Relaxed surfaces of NbTa2Au4 (I4/mmm)

Miller indices refer to the conventional cell with roughly a = 3.3 Å, c = 22.1 Å. A slab's termination, or an adsorbate's site, needn't be the most stable one. Unless it was free, the lattice is the bulk crystal's, which may come from another functional.

A (001) slab (4 Au, 1 Nb and 2 Ta atoms), relaxed in r2SCAN:
7
Lattice="3.4223 0 0 0 3.4223 0 0 0 23.9031" pbc="T T F"
Au 0 0 7.54
Au 1.711 1.711 8.941
Ta 0 0 10.444
Nb 1.711 1.711 11.952
Ta 0 0 13.459
Au 1.711 1.711 14.962
Au 0 0 16.363

A (001) slab with H added as an adsorbate (16 Au, 1 H, 4 Nb and 8 Ta atoms), relaxed in r2SCAN with the first 16 atoms held:
29
Lattice="6.8447 0 0 0 6.8447 0 0 0 23.9031" pbc="T T F"
Au 0 0 6.29
Au 3.422 0 6.29
Au 0 3.422 6.29
Au 3.422 3.422 6.29
Au 1.711 1.711 7.691
Au 5.133 1.711 7.691
Au 1.711 5.133 7.691
Au 5.133 5.133 7.691
Ta 0 0 9.194
Ta 3.422 0 9.194
Ta 0 3.422 9.194
Ta 3.422 3.422 9.194
Nb 1.711 1.711 10.702
Nb 5.133 1.711 10.702
Nb 1.711 5.133 10.702
Nb 5.133 5.133 10.702
Ta 0.038 0 12.187
Ta 3.384 0 12.187
Ta 3.482 3.422 12.206
Ta 6.785 3.422 12.206
Au 5.133 1.533 13.737
Au 1.711 1.834 13.713
Au 1.711 5.01 13.713
Au 5.133 5.312 13.737
Au 3.597 3.422 15.09
Au 6.67 3.422 15.09
Au 0.143 0 15.207
Au 3.279 0 15.207
H 1.711 0 16.062

A (001) slab with H added as an adsorbate (16 Au, 1 H, 4 Nb and 8 Ta atoms), relaxed in r2SCAN with the first 16 atoms held:
29
Lattice="6.8447 0 0 0 6.8447 0 0 0 23.9031" pbc="T T F"
Au 0 0 6.29
Au 3.422 0 6.29
Au 0 3.422 6.29
Au 3.422 3.422 6.29
Au 1.711 1.711 7.691
Au 5.133 1.711 7.691
Au 1.711 5.133 7.691
Au 5.133 5.133 7.691
Ta 0 0 9.194
Ta 3.422 0 9.194
Ta 0 3.422 9.194
Ta 3.422 3.422 9.194
Nb 1.711 1.711 10.702
Nb 5.133 1.711 10.702
Nb 1.711 5.133 10.702
Nb 5.133 5.133 10.702
Ta 0.039 0.039 12.188
Ta 3.44 3.44 12.217
Ta 6.796 3.401 12.212
Ta 3.401 6.796 12.212
Au 5.046 1.606 13.718
Au 1.783 1.783 13.73
Au 1.606 5.046 13.718
Au 5.288 5.288 13.723
Au 6.708 3.32 15.118
Au 3.56 3.56 15.079
Au 3.32 6.708 15.118
Au 0.099 0.099 15.285
H 0.827 0.827 16.539

A (001) slab (16 Au, 4 Nb and 8 Ta atoms), relaxed in r2SCAN with the first 16 atoms held:
28
Lattice="6.8447 0 0 0 6.8447 0 0 0 23.9031" pbc="T T F"
Au 0 0 6.29
Au 3.422 0 6.29
Au 0 3.422 6.29
Au 3.422 3.422 6.29
Au 1.711 1.711 7.691
Au 5.133 1.711 7.691
Au 1.711 5.133 7.691
Au 5.133 5.133 7.691
Ta 0 0 9.194
Ta 3.422 0 9.194
Ta 0 3.422 9.194
Ta 3.422 3.422 9.194
Nb 1.711 1.711 10.702
Nb 5.133 1.711 10.702
Nb 1.711 5.133 10.702
Nb 5.133 5.133 10.702
Ta 0.018 0 12.203
Ta 3.404 0 12.203
Ta 3.44 3.422 12.203
Ta 6.827 3.422 12.203
Au 5.133 1.663 13.717
Au 1.711 1.759 13.717
Au 1.711 5.085 13.717
Au 5.133 5.181 13.717
Au 0.063 0 15.115
Au 3.359 0 15.115
Au 3.487 3.422 15.116
Au 6.78 3.422 15.116

A (001) slab with Cl added as an adsorbate (16 Au, 1 Cl, 4 Nb and 8 Ta atoms), relaxed in r2SCAN with the first 16 atoms held:
29
Lattice="6.8447 0 0 0 6.8447 0 0 0 23.9031" pbc="T T F"
Au 0 0 6.29
Au 3.422 0 6.29
Au 0 3.422 6.29
Au 3.422 3.422 6.29
Au 1.711 1.711 7.691
Au 5.133 1.711 7.691
Au 1.711 5.133 7.691
Au 5.133 5.133 7.691
Ta 0 0 9.194
Ta 3.422 0 9.194
Ta 0 3.422 9.194
Ta 3.422 3.422 9.194
Nb 1.711 1.711 10.702
Nb 5.133 1.711 10.702
Nb 1.711 5.133 10.702
Nb 5.133 5.133 10.702
Ta 3.422 0.044 12.227
Ta 0 3.442 12.217
Ta 3.422 3.378 12.227
Ta 0 6.825 12.217
Au 1.606 1.711 13.718
Au 5.239 1.711 13.718
Au 1.769 5.133 13.694
Au 5.076 5.133 13.694
Au 3.422 0.084 15.091
Au 3.422 3.339 15.091
Au 0 3.503 15.179
Au 0 6.764 15.179
Cl 0 5.133 17.122

A (001) slab with Cl added as an adsorbate (16 Au, 1 Cl, 4 Nb and 8 Ta atoms), relaxed in r2SCAN with the first 16 atoms held:
29
Lattice="6.8447 0 0 0 6.8447 0 0 0 23.9031" pbc="T T F"
Au 0 0 6.29
Au 3.422 0 6.29
Au 0 3.422 6.29
Au 3.422 3.422 6.29
Au 1.711 1.711 7.691
Au 5.133 1.711 7.691
Au 1.711 5.133 7.691
Au 5.133 5.133 7.691
Ta 0 0 9.194
Ta 3.422 0 9.194
Ta 0 3.422 9.194
Ta 3.422 3.422 9.194
Nb 1.711 1.711 10.702
Nb 5.133 1.711 10.702
Nb 1.711 5.133 10.702
Nb 5.133 5.133 10.702
Ta 0.003 0.026 12.223
Ta 0.019 3.404 12.225
Ta 3.396 3.419 12.223
Ta 3.424 6.843 12.219
Au 1.764 1.658 13.728
Au 5.106 1.736 13.708
Au 5.157 5.11 13.671
Au 1.687 5.161 13.708
Au 6.79 0.01 15.13
Au 0.027 3.395 15.099
Au 3.412 3.477 15.13
Au 3.436 6.831 15.177
Cl 4.512 5.755 17.096
